Relaxed structures: Pnma K2SO4(010) on Pn-3m Cu2O(110)

1 cell of K2SO4(010) on 3 of Cu2O(110), with [100] along [1-11]; the film is strained by +4.7% and −0.4% in the plane and −1.3% along its normal. The learned potential PET-MAD placed the film on the substrate, for up to three pairs of terminations. DFT then relaxed up to 6 Å on each side of the interface, with the rest of the substrate held and the rest of the film rigid, and the same atoms of each slab alone.

The interface (96 Cu, 28 K, 104 O and 14 S atoms), relaxed in r2SCAN+rVV10:
242
Lattice="4.2398 5.996 0 -8.4796 5.996 0 0 0 56" pbc="T T F"
Cu -2.422 3.002 6.653
Cu 1.818 3.002 6.653
Cu -2.422 8.998 6.653
O -4.191 3.002 7.306
O 0.049 3.002 7.306
O -6.235 6.001 7.335
O -1.995 6.001 7.335
O 2.245 6.001 7.335
O -4.191 8.998 7.306
Cu -0.877 1.411 7.464
Cu -5.115 4.595 7.468
Cu -0.875 4.595 7.468
Cu -5.117 7.407 7.464
Cu -0.877 7.407 7.464
Cu -5.115 10.591 7.468
Cu -7.337 6.001 8.782
Cu -3.097 6.001 8.782
Cu 1.143 6.001 8.782
Cu -3.316 2.997 8.969
Cu 0.923 2.997 8.969
Cu -3.316 8.993 8.969
Cu -1 1.518 10.325
O -2.087 3.004 10.349
Cu -5.236 4.486 10.32
Cu -0.996 4.486 10.32
O -8.429 6.001 10.282
O -4.189 6.001 10.282
O 0.05 6.001 10.282
Cu -5.24 7.514 10.325
Cu -1 7.514 10.325
O -6.327 9 10.349
O -2.087 9 10.349
Cu -5.236 10.482 10.32
Cu -3.18 2.998 11.804
Cu 1.06 2.998 11.804
Cu -7.42 5.996 11.804
Cu -3.18 5.996 11.804
Cu 1.06 5.996 11.804
Cu -3.18 8.994 11.804
Cu -1.06 1.499 13.303
O -4.24 2.998 13.303
O 0 2.998 13.303
Cu -5.3 4.497 13.303
Cu -1.06 4.497 13.303
Cu 3.18 4.497 13.303
O -6.36 5.996 13.303
O -2.12 5.996 13.303
O 2.12 5.996 13.303
Cu -5.3 7.495 13.303
Cu -1.06 7.495 13.303
O -4.24 8.994 13.303
Cu -3.18 2.998 14.802
Cu 1.06 2.998 14.802
Cu -7.42 5.996 14.802
Cu -3.18 5.996 14.802
Cu 1.06 5.996 14.802
Cu -3.18 8.994 14.802
O 0 0 16.301
Cu -1.06 1.499 16.301
O -2.12 2.998 16.301
O 2.12 2.998 16.301
Cu -5.3 4.497 16.301
Cu -1.06 4.497 16.301
Cu 3.18 4.497 16.301
O -4.24 5.996 16.301
O 0 5.996 16.301
Cu -5.3 7.495 16.301
Cu -1.06 7.495 16.301
O -2.12 8.994 16.301
Cu -3.18 2.998 17.8
Cu 1.06 2.998 17.8
Cu -7.42 5.996 17.8
Cu -3.18 5.996 17.8
Cu 1.06 5.996 17.8
Cu -3.18 8.994 17.8
Cu -1.06 1.499 19.299
O -4.24 2.998 19.299
O 0 2.998 19.299
Cu -5.3 4.497 19.299
Cu -1.06 4.497 19.299
Cu 3.18 4.497 19.299
O -6.36 5.996 19.299
O -2.12 5.996 19.299
O 2.12 5.996 19.299
Cu -5.3 7.495 19.299
Cu -1.06 7.495 19.299
O -4.24 8.994 19.299
Cu -3.18 2.998 20.798
Cu 1.06 2.998 20.798
Cu -7.42 5.996 20.798
Cu -3.18 5.996 20.798
Cu 1.06 5.996 20.798
Cu -3.18 8.994 20.798
O 0 0 22.297
Cu -1.06 1.499 22.297
O -2.12 2.998 22.297
O 2.12 2.998 22.297
Cu -5.3 4.497 22.297
Cu -1.06 4.497 22.297
Cu 3.18 4.497 22.297
O -4.24 5.996 22.297
O 0 5.996 22.297
Cu -5.3 7.495 22.297
Cu -1.06 7.495 22.297
O -2.12 8.994 22.297
Cu -3.18 2.998 23.796
Cu 1.06 2.998 23.796
Cu -7.42 5.996 23.796
Cu -3.18 5.996 23.796
Cu 1.06 5.996 23.796
Cu -3.18 8.994 23.796
Cu -5.273 4.506 25.248
O -2.043 5.931 25.218
O -6.311 6.024 25.244
Cu -1.033 7.467 25.232
Cu -0.99 1.499 25.276
Cu -0.968 4.432 25.253
O 2.145 6.024 25.274
Cu -5.263 7.532 25.268
O -4.203 9.031 25.319
O 0 8.986 25.283
Cu -5.274 10.521 25.281
O 0.132 2.955 25.378
Cu -3.267 5.968 26.596
Cu -7.447 6.039 26.69
Cu 0.926 6.069 26.661
Cu -3.305 2.9 26.876
Cu -3.239 8.99 26.894
Cu 1.127 2.855 26.957
Cu -1.399 4.436 27.93
O -4.433 5.993 28.027
Cu -1.219 1.499 28.11
Cu -5.481 4.45 28.065
O -0.239 5.924 28.087
O 4.086 5.99 28.112
Cu -1.216 7.505 28.06
Cu -5.489 7.488 28.156
Cu -5.25 10.343 28.163
O -2.314 2.909 28.409
O -2.269 8.967 28.433
O 2.023 3.001 28.662
Cu 0.888 4.56 28.728
Cu -2.952 5.984 29.17
Cu -7.319 5.768 29.374
O -4.63 4.453 30.495
O -1.817 5.938 30.714
K -2.351 3.253 30.99
K -2.703 8.623 31.044
O -6.71 5.565 31.147
O 0.301 4.793 31.155
O 0.203 7.227 31.211
K 2.797 5.894 31.35
K -6.732 8.375 31.314
S -5.231 5.329 31.5
S -0.539 5.987 31.484
O -4.58 6.641 31.589
O -0.442 1.948 32.829
O -5.252 4.639 32.806
O -0.924 5.93 32.906
O -4.971 9.81 32.853
S -1.283 1.942 34.063
O -2.142 3.151 34.078
O 2.136 6.708 34.075
K -0.446 8.269 34.127
O -3.335 8.516 34.088
S -4.734 9.01 34.092
K 0.737 4.432 34.24
K -7.249 5.715 34.19
K -3.301 5.836 34.163
O -5.711 7.903 34.16
O -0.391 1.972 35.256
O -4.926 9.888 35.282
O -5.055 4.407 35.755
O -1.18 6.172 35.758
K -2.234 3.63 36.963
O 0.567 4.992 36.963
S -5.312 5.231 36.961
O -6.743 5.66 36.959
K 3.089 5.957 36.964
S -0.311 6.197 36.961
O -4.404 6.396 36.963
O 0.52 7.415 36.968
K -6.643 8.366 36.963
K -2.826 8.545 36.961
O -5.058 4.407 38.168
O -1.191 6.168 38.157
O -0.34 2.04 38.565
O -4.95 9.798 38.559
S -1.215 2.015 39.765
O -2.092 3.219 39.763
K 0.704 4.583 39.763
K -7.18 5.661 39.764
K -3.367 5.841 39.762
O 2.193 6.793 39.766
O -5.597 7.808 39.766
K -0.375 8.25 39.76
O -3.262 8.548 39.765
S -4.693 8.975 39.765
O -0.339 2.043 40.964
O -4.949 9.799 40.971
O -5.055 4.407 41.358
O -1.18 6.172 41.36
K -2.234 3.63 42.566
O 0.567 4.992 42.566
S -5.312 5.231 42.564
O -6.743 5.66 42.562
K 3.089 5.957 42.567
S -0.311 6.197 42.564
O -4.404 6.396 42.566
O 0.52 7.415 42.571
K -6.643 8.366 42.566
K -2.826 8.545 42.564
O -5.058 4.407 43.77
O -1.191 6.168 43.759
O -0.38 2.092 44.212
O -4.903 9.794 44.213
K 0.651 4.584 45.341
K -7.153 5.608 45.345
S -1.261 2.033 45.41
O -2.167 3.213 45.394
K -3.354 5.803 45.386
O 2.208 6.768 45.398
O -5.604 7.8 45.395
K -0.422 8.234 45.387
O -3.256 8.478 45.401
S -4.669 8.944 45.412
O -0.419 2.094 46.636
O -4.895 9.758 46.638
O -5.169 4.495 46.956
O -1.052 6.087 46.953
K 3.087 5.948 48.019
K -6.672 8.352 48.016
O 0.679 4.842 48.114
O -6.914 5.713 48.124
S -5.49 5.269 48.202
S -0.216 6.035 48.2
O -4.606 6.464 48.256
O 0.612 7.268 48.263
K -2.672 3.827 48.39
K -2.513 8.22 48.381
O -5.282 4.387 49.358
O -1.12 5.925 49.352

The strained slab of Pnma K2SO4(010) alone (28 K, 56 O and 14 S atoms), relaxed in r2SCAN+rVV10:
98
Lattice="4.2398 5.996 0 -8.4796 5.996 0 0 0 33.6" pbc="T T F"
O -5.226 4.351 7.218
O -1.048 5.888 7.22
K -2.608 3.774 8.187
K -2.464 8.173 8.195
O -4.543 6.418 8.328
O 0.668 7.227 8.332
S -5.431 5.227 8.377
S -0.154 5.99 8.379
O 0.748 4.802 8.461
O -6.853 5.677 8.459
K 3.149 5.91 8.559
K -6.608 8.312 8.558
O -5.109 4.446 9.619
O -0.997 6.03 9.622
O -0.352 2.053 9.939
O -4.833 9.717 9.935
S -1.195 1.99 11.164
O -2.108 3.164 11.177
K 0.719 4.537 11.223
K -7.09 5.565 11.222
K -3.279 5.758 11.169
O 2.28 6.72 11.175
O -5.547 7.76 11.177
K -0.363 8.197 11.161
O -3.197 8.43 11.167
S -4.607 8.902 11.16
O -0.317 2.052 12.363
O -4.835 9.752 12.359
O -4.99 4.363 12.794
O -1.115 6.128 12.796
K -2.169 3.585 14.001
O 0.632 4.947 14.001
S -5.246 5.187 13.999
O -6.678 5.616 13.998
K 3.154 5.913 14.002
S -0.246 6.152 14
O -4.339 6.352 14.002
O 0.585 7.371 14.007
K -6.578 8.321 14.001
K -2.761 8.5 13.999
O -4.993 4.363 15.206
O -1.126 6.124 15.195
O -0.275 1.996 15.603
O -4.885 9.754 15.597
S -1.149 1.97 16.803
O -2.027 3.175 16.801
K 0.77 4.539 16.801
K -7.115 5.617 16.803
K -3.301 5.797 16.801
O 2.258 6.748 16.805
O -5.532 7.764 16.804
K -0.309 8.206 16.798
O -3.197 8.504 16.803
S -4.628 8.931 16.803
O -0.274 1.998 18.002
O -4.884 9.755 18.009
O -4.99 4.363 18.397
O -1.115 6.128 18.399
K -2.169 3.585 19.604
O 0.632 4.947 19.604
S -5.246 5.187 19.602
O -6.678 5.616 19.601
K 3.154 5.913 19.605
S -0.246 6.152 19.603
O -4.339 6.352 19.605
O 0.585 7.371 19.61
K -6.578 8.321 19.604
K -2.761 8.5 19.602
O -4.993 4.363 20.809
O -1.126 6.124 20.798
O -0.315 2.048 21.251
O -4.837 9.75 21.252
S -1.196 1.989 22.448
O -2.102 3.168 22.432
K 0.716 4.54 22.379
K -7.088 5.564 22.383
K -3.288 5.759 22.424
O 2.273 6.724 22.436
O -5.539 7.755 22.433
K -0.356 8.19 22.425
O -3.191 8.434 22.439
S -4.604 8.9 22.45
O -0.354 2.05 23.674
O -4.83 9.714 23.676
O -5.103 4.451 23.994
O -0.986 6.043 23.991
K 3.152 5.904 25.057
K -6.607 8.308 25.055
O 0.744 4.798 25.153
S -5.425 5.225 25.241
O -6.849 5.668 25.162
S -0.151 5.99 25.238
O -4.54 6.42 25.295
O 0.677 7.223 25.301
K -2.607 3.783 25.428
K -2.448 8.175 25.419
O -5.217 4.343 26.396
O -1.055 5.881 26.391
